Relaxed structures from a DFT study of these cases:
- MoO2Br2 adsorbed on a full inhibitor layer of bis(dimethylamino)dimethylsilane (bound by SiMe2(NMe2)2 → SiC4H12N* + C2H6N*; 1.1 per nm²) on bare TiN(100)
- the reaction MoO2Br2 → MoO2Br* + Br* at a full inhibitor layer of bis(dimethylamino)dimethylsilane (bound by SiMe2(NMe2)2 → SiC4H12N* + C2H6N*; 1.1 per nm²) on bare TiN(100)
- MoO2Br2 adsorbed on a full inhibitor layer of bis(dimethylamino)dimethylsilane (bound by SiMe2(NMe2)2 → SiC4H12N* + C2H6N*; 1.1 per nm²), less one molecule per cell, on bare TiN(100)
- the reaction MoO2Br2 → MoO2Br* + Br* at a full inhibitor layer of bis(dimethylamino)dimethylsilane (bound by SiMe2(NMe2)2 → SiC4H12N* + C2H6N*; 1.1 per nm²), less one molecule per cell, on bare TiN(100)

They can include metastable forms and reference structures, such as a clean host or a free molecule. Learned potentials proposed many of the starting structures, and made any amorphous part.

A slab (Br2C6H18MoN82O2SiTi80), relaxed in r2SCAN+rVV10 with the first 80 atoms held:
192
Lattice="13.3585 0 0 0 13.3585 0 0 0 22.5" pbc="T T F"
N 0 0 6
N 6.679 0 6
Ti 4.676 0.668 6
Ti 11.355 0.668 6
N 2.672 1.336 6
N 9.351 1.336 6
Ti 0.668 2.004 6
Ti 7.347 2.004 6
N 5.343 2.672 6
N 12.023 2.672 6
Ti 3.34 3.34 6
Ti 10.019 3.34 6
N 1.336 4.008 6
N 8.015 4.008 6
Ti 6.011 4.676 6
Ti 12.691 4.676 6
N 4.008 5.343 6
N 10.687 5.343 6
Ti 2.004 6.011 6
Ti 8.683 6.011 6
N 0 6.679 6
N 6.679 6.679 6
Ti 4.676 7.347 6
Ti 11.355 7.347 6
N 2.672 8.015 6
N 9.351 8.015 6
Ti 0.668 8.683 6
Ti 7.347 8.683 6
N 5.343 9.351 6
N 12.023 9.351 6
Ti 3.34 10.019 6
Ti 10.019 10.019 6
N 1.336 10.687 6
N 8.015 10.687 6
Ti 6.011 11.355 6
Ti 12.691 11.355 6
N 4.008 12.023 6
N 10.687 12.023 6
Ti 2.004 12.691 6
Ti 8.683 12.691 6
Ti 0 0 8.112
Ti 6.679 0 8.112
N 4.676 0.668 8.112
N 11.355 0.668 8.112
Ti 2.672 1.336 8.112
Ti 9.351 1.336 8.112
N 0.668 2.004 8.112
N 7.347 2.004 8.112
Ti 5.343 2.672 8.112
Ti 12.023 2.672 8.112
N 3.34 3.34 8.112
N 10.019 3.34 8.112
Ti 1.336 4.008 8.112
Ti 8.015 4.008 8.112
N 6.011 4.676 8.112
N 12.691 4.676 8.112
Ti 4.008 5.343 8.112
Ti 10.687 5.343 8.112
N 2.004 6.011 8.112
N 8.683 6.011 8.112
Ti 0 6.679 8.112
Ti 6.679 6.679 8.112
N 4.676 7.347 8.112
N 11.355 7.347 8.112
Ti 2.672 8.015 8.112
Ti 9.351 8.015 8.112
N 0.668 8.683 8.112
N 7.347 8.683 8.112
Ti 5.343 9.351 8.112
Ti 12.023 9.351 8.112
N 3.34 10.019 8.112
N 10.019 10.019 8.112
Ti 1.336 10.687 8.112
Ti 8.015 10.687 8.112
N 6.011 11.355 8.112
N 12.691 11.355 8.112
Ti 4.008 12.023 8.112
Ti 10.687 12.023 8.112
N 2.004 12.691 8.112
N 8.683 12.691 8.112
Ti 4.699 0.661 10.24
Ti 11.361 0.681 10.205
N 2.668 1.336 10.244
N 9.354 1.339 10.235
Ti 0.654 2.039 10.219
Ti 7.344 1.988 10.232
N 5.344 2.669 10.237
Ti 3.333 3.33 10.223
Ti 10.052 3.354 10.2
N 8.021 4.008 10.238
Ti 5.997 4.674 10.224
N 4.006 5.353 10.235
Ti 1.999 5.993 10.222
Ti 8.719 6.009 10.212
N 0.003 6.679 10.241
N 6.688 6.677 10.241
Ti 11.359 7.343 10.222
Ti 4.684 7.376 10.201
N 2.667 8.018 10.233
N 9.343 8.017 10.243
Ti 0.643 8.698 10.22
Ti 7.31 8.698 10.221
Ti 3.381 10.016 10.225
Ti 10.047 9.998 10.214
N 1.344 10.688 10.237
N 8.022 10.68 10.236
Ti 12.68 11.332 10.201
Ti 5.999 11.352 10.237
N 4.007 12.027 10.238
N 10.683 12.024 10.24
Ti 2.01 12.692 10.226
Ti 8.656 12.687 10.231
N -0.001 13.356 10.237
N 6.679 13.351 10.239
N 12.023 2.672 10.265
N 1.328 4.014 10.267
Ti 12.662 4.673 10.304
N 10.685 5.352 10.253
N 12.021 9.346 10.26
N 5.346 9.353 10.256
Ti 9.361 1.335 12.219
Ti 2.597 1.354 12.224
Ti 5.366 2.767 12.234
Ti 8.023 4.013 12.215
Ti 3.997 5.353 12.222
Ti 6.673 6.668 12.225
Ti 0.032 6.782 12.225
Ti 2.699 8.03 12.221
Ti 9.362 8.013 12.232
Ti 1.308 10.681 12.227
Ti 8.017 10.67 12.222
Ti 3.971 11.937 12.242
Ti 10.676 12.013 12.23
Ti 13.352 13.332 12.219
N 11.344 0.615 12.321
N 9.983 3.326 12.289
N 2.015 6.047 12.342
N 4.672 7.328 12.322
N 11.355 7.354 12.301
N 0.689 8.703 12.349
N 10.004 10.014 12.341
N 6.014 11.356 12.345
N 12.689 11.365 12.328
Ti 6.803 13.343 12.317
N 0.68 1.977 12.352
N 7.353 2.015 12.363
N 3.349 3.342 12.359
Ti 1.37 4.025 12.357
N 6.015 4.687 12.398
N 12.715 4.753 12.386
N 8.673 6.019 12.354
N 7.354 8.677 12.36
Ti 12.012 9.384 12.429
N 3.338 10.021 12.363
N 2 12.692 12.377
N 8.706 12.678 12.393
Ti 12.018 2.62 12.491
Ti 10.677 5.34 12.537
Ti 5.363 9.328 12.562
N 4.666 0.675 12.672
Si 4.93 0.55 14.393
Mo 12.325 4.203 14.356
O 10.798 5.274 14.438
O 11.826 2.48 14.486
N 5.273 9.131 14.521
N 6.636 0.054 14.629
H 3.17 9.079 14.668
H 3.926 11.593 14.736
H 5.226 3.034 14.827
H 6.207 11.341 14.846
H 7.401 2.022 14.861
H 7.345 9.134 14.917
H 8.591 0.725 15.048
Br 12.041 9.354 14.965
H 7.918 11.793 15.034
Br 1.39 4.354 15.141
H 2.789 12.892 15.142
H 3.611 2.472 15.229
H 3.985 7.569 15.162
C 4.06 8.673 15.162
C 6.884 12.095 15.242
C 3.841 12.6 15.172
C 7.555 1.021 15.254
C 4.666 2.189 15.251
C 6.412 8.757 15.335
H 6.511 7.658 15.422
H 4.01 8.991 16.214
H 4.128 12.477 16.221
H 7.427 1.036 16.343
H 4.975 2.115 16.298
H 6.772 12.142 16.333
H 6.315 9.142 16.361
